Relaxed structures from a DFT study of these cases:
- MoO2Cl2 adsorbed on a full inhibitor layer of diethyl sulfide (bound by Et2S → C2H5S* + C2H5*; 2.2 per nm²) on bare TiN(100)
- the reaction MoO2Cl2 → MoO2Cl* + Cl* at a full inhibitor layer of diethyl sulfide (bound by Et2S → C2H5S* + C2H5*; 2.2 per nm²) on bare TiN(100)
- MoO2Cl2 adsorbed on a full inhibitor layer of diethyl sulfide (bound by Et2S → C2H5S* + C2H5*; 2.2 per nm²), less one molecule per cell, on bare TiN(100)
- the reaction MoO2Cl2 → MoO2Cl* + Cl* at a full inhibitor layer of diethyl sulfide (bound by Et2S → C2H5S* + C2H5*; 2.2 per nm²), less one molecule per cell, on bare TiN(100)

They can include metastable forms and reference structures, such as a clean host or a free molecule. Learned potentials proposed many of the starting structures, and made any amorphous part.

A slab (C16Cl2H40MoN80O2S4Ti80), relaxed in r2SCAN+rVV10 with the first 80 atoms held:
225
Lattice="13.3585 0 0 0 13.3585 0 0 0 25" pbc="T T F"
N 0 0 6
N 6.679 0 6
Ti 4.676 0.668 6
Ti 11.355 0.668 6
N 2.672 1.336 6
N 9.351 1.336 6
Ti 0.668 2.004 6
Ti 7.347 2.004 6
N 5.343 2.672 6
N 12.023 2.672 6
Ti 3.34 3.34 6
Ti 10.019 3.34 6
N 1.336 4.008 6
N 8.015 4.008 6
Ti 6.011 4.676 6
Ti 12.691 4.676 6
N 4.008 5.343 6
N 10.687 5.343 6
Ti 2.004 6.011 6
Ti 8.683 6.011 6
N 0 6.679 6
N 6.679 6.679 6
Ti 4.676 7.347 6
Ti 11.355 7.347 6
N 2.672 8.015 6
N 9.351 8.015 6
Ti 0.668 8.683 6
Ti 7.347 8.683 6
N 5.343 9.351 6
N 12.023 9.351 6
Ti 3.34 10.019 6
Ti 10.019 10.019 6
N 1.336 10.687 6
N 8.015 10.687 6
Ti 6.011 11.355 6
Ti 12.691 11.355 6
N 4.008 12.023 6
N 10.687 12.023 6
Ti 2.004 12.691 6
Ti 8.683 12.691 6
Ti 0 0 8.112
Ti 6.679 0 8.112
N 4.676 0.668 8.112
N 11.355 0.668 8.112
Ti 2.672 1.336 8.112
Ti 9.351 1.336 8.112
N 0.668 2.004 8.112
N 7.347 2.004 8.112
Ti 5.343 2.672 8.112
Ti 12.023 2.672 8.112
N 3.34 3.34 8.112
N 10.019 3.34 8.112
Ti 1.336 4.008 8.112
Ti 8.015 4.008 8.112
N 6.011 4.676 8.112
N 12.691 4.676 8.112
Ti 4.008 5.343 8.112
Ti 10.687 5.343 8.112
N 2.004 6.011 8.112
N 8.683 6.011 8.112
Ti 0 6.679 8.112
Ti 6.679 6.679 8.112
N 4.676 7.347 8.112
N 11.355 7.347 8.112
Ti 2.672 8.015 8.112
Ti 9.351 8.015 8.112
N 0.668 8.683 8.112
N 7.347 8.683 8.112
Ti 5.343 9.351 8.112
Ti 12.023 9.351 8.112
N 3.34 10.019 8.112
N 10.019 10.019 8.112
Ti 1.336 10.687 8.112
Ti 8.015 10.687 8.112
N 6.011 11.355 8.112
N 12.691 11.355 8.112
Ti 4.008 12.023 8.112
Ti 10.687 12.023 8.112
N 2.004 12.691 8.112
N 8.683 12.691 8.112
N 6.68 0.002 10.244
Ti 4.702 0.626 10.226
Ti 11.355 0.677 10.217
N 2.682 1.333 10.237
N 9.344 1.337 10.249
Ti 0.65 1.991 10.196
Ti 7.327 1.992 10.242
Ti 3.365 3.344 10.223
Ti 10.029 3.362 10.242
N 1.334 4.017 10.238
Ti 6.038 4.711 10.227
Ti 12.648 4.674 10.224
Ti 2.022 6.049 10.225
N 13.353 6.675 10.245
Ti 4.653 7.328 10.238
N 2.672 8.021 10.237
Ti 0.676 8.675 10.232
Ti 7.341 8.662 10.234
N 5.34 9.351 10.249
Ti 3.331 10.01 10.23
Ti 10.021 10.007 10.208
N 1.335 10.686 10.247
Ti 6.003 11.384 10.232
Ti 12.698 11.352 10.218
N 4.003 12.013 10.246
N 10.68 12.024 10.245
Ti 2.022 12.683 10.23
Ti 8.639 12.678 10.224
N 0.002 0 10.26
N 5.346 2.672 10.261
N 12.017 2.668 10.266
N 8.023 4.003 10.261
N 4.011 5.338 10.255
N 10.685 5.353 10.256
Ti 8.702 6.011 10.252
N 6.681 6.681 10.254
Ti 11.341 7.354 10.256
N 9.345 8.018 10.283
N 12.029 9.347 10.259
N 8.004 10.677 10.268
Ti 2.679 1.324 12.229
N 0.723 2.032 12.221
Ti 1.34 4.003 12.208
N 6.035 4.677 12.235
Ti 5.331 9.334 12.236
N 10.059 10.035 12.221
Ti 10.708 12.009 12.238
N 11.299 0.635 12.283
Ti 9.335 1.317 12.252
N 7.339 2.011 12.327
Ti 5.328 2.691 12.298
N 3.303 3.315 12.302
N 12.707 4.657 12.317
Ti 3.993 5.326 12.326
N 8.707 6.024 12.349
Ti 0 6.68 12.254
N 4.649 7.353 12.346
N 0.672 8.673 12.305
N 7.279 8.656 12.271
N 3.332 10.016 12.346
Ti 1.318 10.698 12.252
N 12.708 11.396 12.289
N 1.984 12.699 12.334
N 8.683 12.67 12.331
Ti 13.343 0.05 12.37
N 4.674 0.668 12.355
Ti 12.032 2.635 12.368
N 10.038 3.323 12.378
Ti 8.046 3.994 12.359
N 1.997 5.999 12.373
N 11.36 7.382 12.384
Ti 9.328 8.066 12.356
Ti 8.032 10.692 12.404
N 6.009 11.344 12.387
Ti 6.67 0.002 12.526
Ti 10.706 5.339 12.545
Ti 12.03 9.367 12.49
Ti 3.996 12.011 12.531
Ti 6.671 6.679 12.56
Ti 2.658 8.014 12.565
O 6.603 6.44 14.358
S 13 1.466 14.519
O 8.01 3.935 14.475
C 6.927 0.239 14.638
H 8.798 1.385 14.566
S 4.763 4.221 14.638
C 11.071 5.445 14.635
H 12.896 6.669 14.631
S 8.695 9.805 14.574
C 3.693 12.118 14.65
H 2.424 0.533 14.697
C 2.505 8.153 14.675
S 12.26 10.163 14.734
H 6.254 1.056 14.929
H 13.163 4.926 14.91
H 1.819 8.987 14.876
H 6.348 10.173 14.931
H 2.899 11.399 14.896
H 4.148 0.85 15.02
H 10.363 6.21 14.979
H 1.972 7.247 14.994
H 8.977 13.02 15.022
H 11.04 0.212 15.111
C 8.334 0.539 15.116
H 10.726 4.499 15.067
C 12.479 5.757 15.108
H 4.604 11.747 15.136
H 6.554 12.689 15.127
C 3.335 0.139 15.178
H 2.819 3.011 15.206
H 4.307 9.252 15.158
H 4.502 7.502 15.261
H 6.824 8.5 15.304
Mo 6.963 4.917 15.431
C 3.804 8.322 15.446
C 7.097 9.547 15.427
H 11.333 8.104 15.61
C 11.8 0.747 15.685
C 3.536 3.568 15.817
H 10.57 2.502 16.01
H 2.369 5.386 15.954
C 11.697 9.028 16.057
H 8.371 0.872 16.16
H 12.54 5.975 16.181
H 12.348 -0.001 16.262
H 3.104 0.148 16.251
H 4.062 2.863 16.46
H 3.644 8.385 16.529
H 10.836 9.517 16.516
C 11.18 1.801 16.584
C 2.854 4.662 16.612
H 0.292 8.274 16.622
Cl 8.261 6.34 16.741
C 7.191 9.922 16.896
H 7.47 10.97 17.02
H 11.95 2.373 17.105
C 12.793 8.773 17.075
H 3.572 5.192 17.239
H 10.538 1.334 17.333
H 2.09 4.223 17.258
Cl 6.421 3.795 17.414
H 7.931 9.301 17.402
H 6.225 9.762 17.381
H 13.145 9.71 17.512
H 12.411 8.142 17.882

A slab (C16Cl2H40MoN80O2S4Ti80), relaxed in r2SCAN+rVV10 with the first 80 atoms held:
225
Lattice="13.3585 0 0 0 13.3585 0 0 0 25" pbc="T T F"
N 0 0 6
N 6.679 0 6
Ti 4.676 0.668 6
Ti 11.355 0.668 6
N 2.672 1.336 6
N 9.351 1.336 6
Ti 0.668 2.004 6
Ti 7.347 2.004 6
N 5.343 2.672 6
N 12.023 2.672 6
Ti 3.34 3.34 6
Ti 10.019 3.34 6
N 1.336 4.008 6
N 8.015 4.008 6
Ti 6.011 4.676 6
Ti 12.691 4.676 6
N 4.008 5.343 6
N 10.687 5.343 6
Ti 2.004 6.011 6
Ti 8.683 6.011 6
N 0 6.679 6
N 6.679 6.679 6
Ti 4.676 7.347 6
Ti 11.355 7.347 6
N 2.672 8.015 6
N 9.351 8.015 6
Ti 0.668 8.683 6
Ti 7.347 8.683 6
N 5.343 9.351 6
N 12.023 9.351 6
Ti 3.34 10.019 6
Ti 10.019 10.019 6
N 1.336 10.687 6
N 8.015 10.687 6
Ti 6.011 11.355 6
Ti 12.691 11.355 6
N 4.008 12.023 6
N 10.687 12.023 6
Ti 2.004 12.691 6
Ti 8.683 12.691 6
Ti 0 0 8.112
Ti 6.679 0 8.112
N 4.676 0.668 8.112
N 11.355 0.668 8.112
Ti 2.672 1.336 8.112
Ti 9.351 1.336 8.112
N 0.668 2.004 8.112
N 7.347 2.004 8.112
Ti 5.343 2.672 8.112
Ti 12.023 2.672 8.112
N 3.34 3.34 8.112
N 10.019 3.34 8.112
Ti 1.336 4.008 8.112
Ti 8.015 4.008 8.112
N 6.011 4.676 8.112
N 12.691 4.676 8.112
Ti 4.008 5.343 8.112
Ti 10.687 5.343 8.112
N 2.004 6.011 8.112
N 8.683 6.011 8.112
Ti 0 6.679 8.112
Ti 6.679 6.679 8.112
N 4.676 7.347 8.112
N 11.355 7.347 8.112
Ti 2.672 8.015 8.112
Ti 9.351 8.015 8.112
N 0.668 8.683 8.112
N 7.347 8.683 8.112
Ti 5.343 9.351 8.112
Ti 12.023 9.351 8.112
N 3.34 10.019 8.112
N 10.019 10.019 8.112
Ti 1.336 10.687 8.112
Ti 8.015 10.687 8.112
N 6.011 11.355 8.112
N 12.691 11.355 8.112
Ti 4.008 12.023 8.112
Ti 10.687 12.023 8.112
N 2.004 12.691 8.112
N 8.683 12.691 8.112
N 6.68 0.001 10.245
Ti 4.702 0.626 10.227
Ti 11.355 0.678 10.215
N 2.682 1.333 10.238
N 9.343 1.338 10.248
Ti 0.651 1.992 10.196
Ti 7.326 1.991 10.242
Ti 3.365 3.343 10.222
Ti 10.029 3.363 10.243
N 1.333 4.017 10.238
Ti 6.038 4.711 10.228
Ti 12.648 4.674 10.225
Ti 2.023 6.048 10.226
N 13.353 6.675 10.245
Ti 4.653 7.329 10.239
N 2.673 8.021 10.237
Ti 0.677 8.674 10.231
Ti 7.341 8.659 10.236
N 5.339 9.352 10.25
Ti 3.33 10.011 10.232
Ti 10.023 10.005 10.208
N 1.334 10.685 10.249
Ti 6.002 11.384 10.234
Ti 12.699 11.354 10.215
N 4.002 12.013 10.246
N 10.68 12.024 10.244
Ti 2.022 12.681 10.231
Ti 8.638 12.68 10.225
N 0.002 0.001 10.258
N 5.346 2.672 10.262
N 12.017 2.669 10.266
N 8.023 4.002 10.261
N 4.012 5.338 10.256
N 10.685 5.352 10.256
Ti 8.702 6.013 10.253
N 6.681 6.681 10.254
Ti 11.34 7.352 10.255
N 9.344 8.018 10.283
N 12.03 9.347 10.259
N 8.005 10.676 10.271
Ti 2.679 1.323 12.229
N 0.723 2.032 12.222
Ti 1.34 4.003 12.208
N 6.035 4.677 12.235
Ti 5.331 9.333 12.237
N 10.063 10.036 12.22
Ti 10.708 12.011 12.235
N 11.298 0.636 12.279
Ti 9.334 1.316 12.251
N 7.34 2.011 12.328
Ti 5.327 2.691 12.3
N 3.303 3.314 12.301
N 12.706 4.657 12.319
Ti 3.993 5.326 12.325
N 8.706 6.024 12.35
Ti 0 6.678 12.254
N 4.648 7.352 12.346
N 0.674 8.669 12.301
N 7.277 8.655 12.272
N 3.331 10.015 12.347
Ti 1.314 10.698 12.259
N 12.705 11.402 12.276
N 1.983 12.699 12.337
N 8.684 12.669 12.335
Ti 13.345 0.051 12.37
N 4.673 0.668 12.356
Ti 12.032 2.635 12.367
N 10.038 3.323 12.378
Ti 8.047 3.993 12.358
N 1.997 5.999 12.375
N 11.361 7.382 12.383
Ti 9.326 8.068 12.363
Ti 8.035 10.692 12.4
N 6.01 11.343 12.389
Ti 6.67 0.002 12.529
Ti 10.704 5.341 12.547
Ti 12.033 9.365 12.471
Ti 3.994 12.01 12.532
Ti 6.671 6.677 12.563
Ti 2.655 8.014 12.568
O 6.602 6.437 14.362
S 12.994 1.451 14.517
O 8.013 3.929 14.476
C 6.918 0.241 14.641
H 8.799 1.372 14.587
S 4.767 4.211 14.635
C 11.059 5.461 14.638
H 12.905 6.647 14.623
S 8.732 9.76 14.561
H 2.419 0.516 14.715
C 2.501 8.163 14.68
S 12.334 10.198 14.702
C 3.697 12.11 14.651
H 6.251 1.064 14.929
H 13.139 4.903 14.926
H 1.815 8.997 14.886
H 6.388 10.12 14.939
H 2.906 11.389 14.898
H 4.144 0.845 15.019
H 10.37 6.248 14.971
H 1.979 7.256 15.014
H 8.961 13.004 15.035
H 11.015 0.216 15.077
C 8.324 0.528 15.13
H 10.691 4.528 15.079
C 12.471 5.749 15.112
H 4.317 9.265 15.109
H 4.612 11.74 15.133
H 6.533 12.694 15.126
C 3.338 0.129 15.185
H 2.828 2.995 15.208
H 4.506 7.515 15.243
Mo 6.965 4.911 15.431
C 3.815 8.342 15.424
H 6.877 8.462 15.353
C 7.147 9.513 15.443
C 11.789 0.714 15.666
H 11.116 8.356 15.679
C 3.539 3.563 15.815
H 2.362 5.375 15.922
C 11.89 9.034 16.042
H 10.605 2.486 16.06
H 8.356 0.854 16.176
H 12.531 5.98 16.182
H 12.324 13.291 16.211
H 3.121 0.135 16.261
H 12.783 8.45 16.273
H 4.067 2.869 16.469
H 3.677 8.428 16.509
C 11.194 1.746 16.606
C 2.85 4.665 16.593
Cl 8.258 6.333 16.749
C 7.259 9.932 16.898
H 10.521 10.388 17.015
H 7.54 10.984 16.988
H 11.978 2.275 17.151
H 2.087 4.233 17.245
H 3.563 5.21 17.212
H 10.538 1.265 17.334
C 11.407 9.8 17.261
Cl 6.417 3.794 17.415
H 8.006 9.327 17.414
H 6.299 9.787 17.4
H 12.18 10.477 17.63
H 11.146 9.104 18.063

A slab (C16Cl2H40MoN80O2S4Ti80, net moment 1.3 μB), relaxed in r2SCAN+rVV10 with the first 80 atoms held:
225
Lattice="13.3585 0 0 0 13.3585 0 0 0 25" pbc="T T F"
N 0 0 6
N 6.679 0 6
Ti 4.676 0.668 6
Ti 11.355 0.668 6
N 2.672 1.336 6
N 9.351 1.336 6
Ti 0.668 2.004 6
Ti 7.347 2.004 6
N 5.343 2.672 6
N 12.023 2.672 6
Ti 3.34 3.34 6
Ti 10.019 3.34 6
N 1.336 4.008 6
N 8.015 4.008 6
Ti 6.011 4.676 6
Ti 12.691 4.676 6
N 4.008 5.343 6
N 10.687 5.343 6
Ti 2.004 6.011 6
Ti 8.683 6.011 6
N 0 6.679 6
N 6.679 6.679 6
Ti 4.676 7.347 6
Ti 11.355 7.347 6
N 2.672 8.015 6
N 9.351 8.015 6
Ti 0.668 8.683 6
Ti 7.347 8.683 6
N 5.343 9.351 6
N 12.023 9.351 6
Ti 3.34 10.019 6
Ti 10.019 10.019 6
N 1.336 10.687 6
N 8.015 10.687 6
Ti 6.011 11.355 6
Ti 12.691 11.355 6
N 4.008 12.023 6
N 10.687 12.023 6
Ti 2.004 12.691 6
Ti 8.683 12.691 6
Ti 0 0 8.112
Ti 6.679 0 8.112
N 4.676 0.668 8.112
N 11.355 0.668 8.112
Ti 2.672 1.336 8.112
Ti 9.351 1.336 8.112
N 0.668 2.004 8.112
N 7.347 2.004 8.112
Ti 5.343 2.672 8.112
Ti 12.023 2.672 8.112
N 3.34 3.34 8.112
N 10.019 3.34 8.112
Ti 1.336 4.008 8.112
Ti 8.015 4.008 8.112
N 6.011 4.676 8.112
N 12.691 4.676 8.112
Ti 4.008 5.343 8.112
Ti 10.687 5.343 8.112
N 2.004 6.011 8.112
N 8.683 6.011 8.112
Ti 0 6.679 8.112
Ti 6.679 6.679 8.112
N 4.676 7.347 8.112
N 11.355 7.347 8.112
Ti 2.672 8.015 8.112
Ti 9.351 8.015 8.112
N 0.668 8.683 8.112
N 7.347 8.683 8.112
Ti 5.343 9.351 8.112
Ti 12.023 9.351 8.112
N 3.34 10.019 8.112
N 10.019 10.019 8.112
Ti 1.336 10.687 8.112
Ti 8.015 10.687 8.112
N 6.011 11.355 8.112
N 12.691 11.355 8.112
Ti 4.008 12.023 8.112
Ti 10.687 12.023 8.112
N 2.004 12.691 8.112
N 8.683 12.691 8.112
N 6.68 0.002 10.244
Ti 4.703 0.627 10.226
Ti 11.355 0.677 10.216
N 2.682 1.333 10.237
N 9.344 1.338 10.249
Ti 0.651 1.99 10.195
Ti 7.327 1.995 10.244
Ti 3.366 3.342 10.222
Ti 10.026 3.364 10.244
N 1.333 4.017 10.236
Ti 6.04 4.709 10.228
Ti 12.646 4.674 10.223
Ti 2.023 6.048 10.225
N 13.353 6.675 10.244
Ti 4.652 7.328 10.237
N 2.672 8.021 10.237
Ti 0.676 8.675 10.231
Ti 7.341 8.662 10.233
N 5.34 9.352 10.249
Ti 3.332 10.011 10.23
Ti 10.023 10.007 10.208
N 1.335 10.686 10.247
Ti 6.003 11.384 10.232
Ti 12.698 11.351 10.218
N 4.003 12.014 10.246
N 10.68 12.024 10.245
Ti 2.021 12.682 10.229
Ti 8.638 12.679 10.224
N 0.002 -0.001 10.259
N 5.347 2.673 10.262
N 12.017 2.668 10.265
N 8.022 4.003 10.26
N 4.012 5.337 10.254
N 10.685 5.353 10.258
Ti 8.702 6.01 10.252
N 6.681 6.682 10.261
Ti 11.341 7.354 10.256
N 9.345 8.018 10.281
N 12.029 9.347 10.259
N 8.005 10.677 10.268
Ti 2.678 1.322 12.228
N 0.722 2.031 12.221
Ti 1.338 4.002 12.205
N 6.04 4.686 12.237
Ti 5.33 9.335 12.236
N 10.059 10.034 12.22
Ti 10.709 12.008 12.237
N 11.299 0.634 12.281
Ti 9.335 1.316 12.252
N 7.339 2.009 12.329
Ti 5.328 2.688 12.303
N 3.298 3.312 12.293
N 12.708 4.655 12.312
Ti 3.993 5.326 12.326
Ti 0.002 6.68 12.254
N 4.65 7.35 12.345
N 7.281 8.65 12.272
N 0.672 8.673 12.303
N 3.333 10.017 12.344
Ti 1.318 10.698 12.252
N 12.708 11.396 12.29
N 1.984 12.699 12.334
N 8.683 12.67 12.331
Ti 13.343 0.049 12.37
N 4.674 0.669 12.355
Ti 12.031 2.633 12.366
N 10.039 3.321 12.383
Ti 8.054 3.999 12.374
N 1.997 5.999 12.377
N 8.703 6.029 12.354
N 11.361 7.381 12.385
Ti 9.325 8.064 12.352
Ti 8.033 10.695 12.402
N 6.009 11.343 12.389
Ti 6.67 0.003 12.526
Ti 10.713 5.341 12.541
Ti 12.03 9.367 12.489
Ti 3.997 12.01 12.53
Ti 6.664 6.683 12.558
Ti 2.657 8.013 12.559
O 6.58 6.509 14.388
S 13 1.46 14.519
O 7.977 3.966 14.456
C 6.926 0.241 14.639
H 8.789 1.398 14.573
S 4.775 4.198 14.591
C 11.104 5.435 14.627
H 12.931 6.654 14.62
S 8.7 9.819 14.575
C 3.697 12.122 14.65
H 2.421 0.532 14.696
C 2.504 8.183 14.669
S 12.266 10.156 14.734
H 6.25 1.056 14.93
H 13.195 4.909 14.895
H 1.826 9.025 14.862
H 2.906 11.402 14.899
H 4.144 0.857 15.016
H 10.403 6.207 14.969
H 1.966 7.287 15.005
H 6.362 10.213 14.966
H 8.979 13.029 15.013
H 11.043 0.204 15.112
C 8.332 0.544 15.117
H 10.754 4.493 15.065
C 12.513 5.741 15.096
H 4.325 9.268 15.113
H 4.61 11.756 15.136
H 6.555 12.69 15.129
C 3.335 0.143 15.177
H 2.832 3.006 15.183
H 4.493 7.519 15.266
H 6.825 8.537 15.335
Mo 6.977 4.995 15.438
C 3.809 8.355 15.43
C 7.112 9.582 15.453
H 11.353 8.086 15.597
C 11.805 0.735 15.686
C 3.538 3.59 15.781
H 2.352 5.397 15.821
H 10.579 2.489 16.025
C 11.707 9.012 16.05
H 3.106 0.154 16.25
H 8.372 0.866 16.164
H 12.578 5.957 16.169
H 12.354 13.342 16.256
H 4.053 2.912 16.46
C 2.836 4.712 16.519
H 3.656 8.452 16.512
H 10.839 9.491 16.507
C 11.19 1.785 16.593
H 0.306 8.271 16.62
Cl 8.393 6.375 16.677
C 7.232 9.958 16.919
H 7.526 11.003 17.036
H 11.963 2.354 17.113
H 3.539 5.281 17.128
C 12.801 8.761 17.071
H 2.068 4.296 17.175
H 10.551 1.314 17.343
Cl 6.362 3.977 17.441
H 7.972 9.329 17.416
H 6.271 9.812 17.419
H 13.143 9.697 17.515
H 12.42 8.122 17.873

A slab (C16H40N80S4Ti80), relaxed in r2SCAN+rVV10 with the first 80 atoms held:
220
Lattice="13.3585 0 0 0 13.3585 0 0 0 25" pbc="T T F"
N 0 0 6
N 6.679 0 6
Ti 4.676 0.668 6
Ti 11.355 0.668 6
N 2.672 1.336 6
N 9.351 1.336 6
Ti 0.668 2.004 6
Ti 7.347 2.004 6
N 5.343 2.672 6
N 12.023 2.672 6
Ti 3.34 3.34 6
Ti 10.019 3.34 6
N 1.336 4.008 6
N 8.015 4.008 6
Ti 6.011 4.676 6
Ti 12.691 4.676 6
N 4.008 5.343 6
N 10.687 5.343 6
Ti 2.004 6.011 6
Ti 8.683 6.011 6
N 0 6.679 6
N 6.679 6.679 6
Ti 4.676 7.347 6
Ti 11.355 7.347 6
N 2.672 8.015 6
N 9.351 8.015 6
Ti 0.668 8.683 6
Ti 7.347 8.683 6
N 5.343 9.351 6
N 12.023 9.351 6
Ti 3.34 10.019 6
Ti 10.019 10.019 6
N 1.336 10.687 6
N 8.015 10.687 6
Ti 6.011 11.355 6
Ti 12.691 11.355 6
N 4.008 12.023 6
N 10.687 12.023 6
Ti 2.004 12.691 6
Ti 8.683 12.691 6
Ti 0 0 8.112
Ti 6.679 0 8.112
N 4.676 0.668 8.112
N 11.355 0.668 8.112
Ti 2.672 1.336 8.112
Ti 9.351 1.336 8.112
N 0.668 2.004 8.112
N 7.347 2.004 8.112
Ti 5.343 2.672 8.112
Ti 12.023 2.672 8.112
N 3.34 3.34 8.112
N 10.019 3.34 8.112
Ti 1.336 4.008 8.112
Ti 8.015 4.008 8.112
N 6.011 4.676 8.112
N 12.691 4.676 8.112
Ti 4.008 5.343 8.112
Ti 10.687 5.343 8.112
N 2.004 6.011 8.112
N 8.683 6.011 8.112
Ti 0 6.679 8.112
Ti 6.679 6.679 8.112
N 4.676 7.347 8.112
N 11.355 7.347 8.112
Ti 2.672 8.015 8.112
Ti 9.351 8.015 8.112
N 0.668 8.683 8.112
N 7.347 8.683 8.112
Ti 5.343 9.351 8.112
Ti 12.023 9.351 8.112
N 3.34 10.019 8.112
N 10.019 10.019 8.112
Ti 1.336 10.687 8.112
Ti 8.015 10.687 8.112
N 6.011 11.355 8.112
N 12.691 11.355 8.112
Ti 4.008 12.023 8.112
Ti 10.687 12.023 8.112
N 2.004 12.691 8.112
N 8.683 12.691 8.112
Ti 4.699 0.643 10.232
Ti 11.354 0.67 10.22
N 2.676 1.331 10.239
N 9.34 1.332 10.247
Ti 0.644 1.993 10.204
Ti 7.319 1.987 10.228
Ti 3.359 3.345 10.209
Ti 10.048 3.352 10.232
N 1.33 4.016 10.243
N 8.021 4.002 10.239
Ti 6.001 4.673 10.206
Ti 12.649 4.678 10.239
Ti 2.027 6.037 10.237
Ti 8.736 6.003 10.214
N 6.688 6.688 10.236
Ti 4.636 7.343 10.219
N 2.674 8.023 10.249
N 9.354 8.016 10.243
Ti 0.683 8.674 10.239
Ti 7.355 8.727 10.224
N 5.343 9.355 10.247
Ti 3.342 10.02 10.241
Ti 10.023 10.009 10.222
Ti 12.689 11.345 10.236
Ti 5.998 11.385 10.24
N 4.002 12.021 10.242
N 10.674 12.022 10.248
Ti 2.014 12.676 10.228
Ti 8.629 12.661 10.232
N 6.676 0.005 10.251
N 5.34 2.67 10.27
N 12.022 2.666 10.27
N 4.009 5.34 10.26
N 10.693 5.348 10.251
N 0.006 6.674 10.252
Ti 11.367 7.353 10.255
N 12.03 9.347 10.264
N 1.335 10.683 10.252
N 8.008 10.687 10.262
N 13.355 13.353 10.264
Ti 2.674 1.321 12.222
Ti 9.334 1.326 12.243
N 0.718 2.032 12.234
Ti 1.338 4.01 12.217
Ti 8.033 4.015 12.236
Ti 6.687 6.68 12.2
Ti 9.358 8.016 12.249
Ti 10.682 12.006 12.238
N 11.29 0.634 12.278
N 7.342 2.038 12.327
N 3.286 3.309 12.255
N 6.072 4.705 12.259
N 8.678 6.024 12.32
Ti 0.004 6.688 12.276
N 4.698 7.327 12.322
N 0.7 8.665 12.314
N 7.338 8.667 12.323
Ti 5.345 9.344 12.257
N 3.34 10.026 12.322
N 10.024 10.01 12.303
Ti 1.316 10.689 12.264
N 12.685 11.383 12.349
N 1.984 12.698 12.341
N 8.674 12.685 12.336
Ti 13.337 0.031 12.373
N 4.663 0.676 12.363
Ti 12.036 2.629 12.371
Ti 5.331 2.735 12.361
N 10.024 3.315 12.359
N 12.696 4.663 12.388
Ti 4.029 5.314 12.371
N 2.015 6.002 12.395
N 11.357 7.353 12.376
N 5.993 11.362 12.361
Ti 6.658 0.022 12.517
Ti 10.679 5.321 12.514
Ti 2.704 7.997 12.518
Ti 12.03 9.367 12.473
Ti 8.011 10.683 12.488
Ti 3.99 12.01 12.544
S 12.991 1.384 14.531
H 8.76 1.492 14.531
H 12.563 6.644 14.469
H 4.868 9.528 14.493
C 6.878 0.358 14.625
H 8.684 3.755 14.603
S 4.766 4.153 14.562
C 3.098 8.219 14.632
C 10.327 5.211 14.652
H 8.034 8.094 14.69
H 9.713 8.739 14.69
C 3.747 12.04 14.665
H 2.39 0.374 14.845
H 2.82 2.759 14.775
S 12.394 9.799 14.811
H 6.195 1.181 14.869
H 8.169 5.434 14.884
H 0.799 7.367 14.916
H 5.219 7.817 14.882
S 8.08 10.492 14.861
H 3.001 11.273 14.915
H 10.995 0.14 15.008
H 11.122 4.56 15.04
H 1.931 5.09 14.982
C 4.506 8.632 15.034
H 2.365 8.956 14.992
C 8.274 0.681 15.117
H 4.106 0.781 15.068
C 8.96 4.706 15.094
H 10.5 6.206 15.082
H 2.86 7.265 15.118
H 4.699 11.697 15.09
H 6.505 12.823 15.138
H 8.916 13.159 15.083
C 8.718 8.812 15.162
C 3.346 0.022 15.257
C 13.165 7.094 15.27
C 3.308 3.484 15.432
C 11.784 0.576 15.627
C 2.31 4.545 15.852
C 12.436 8.293 15.851
H 13.278 6.309 16.022
H 8.295 1.064 16.143
H 11.411 8.022 16.109
H 4.592 8.942 16.082
H 12.305 13.105 16.112
H 10.665 2.352 16.154
H 8.892 4.48 16.165
H 3.679 2.927 16.295
H 3.196 13.343 16.344
H 1.46 4.082 16.36
H 2.762 5.279 16.522
C 11.21 1.543 16.646
C 8.834 8.513 16.647
H 9.181 7.488 16.807
H 12.928 8.603 16.776
H 7.863 8.625 17.132
H 9.534 9.2 17.123
H 12.005 1.989 17.246
H 10.521 1.027 17.318
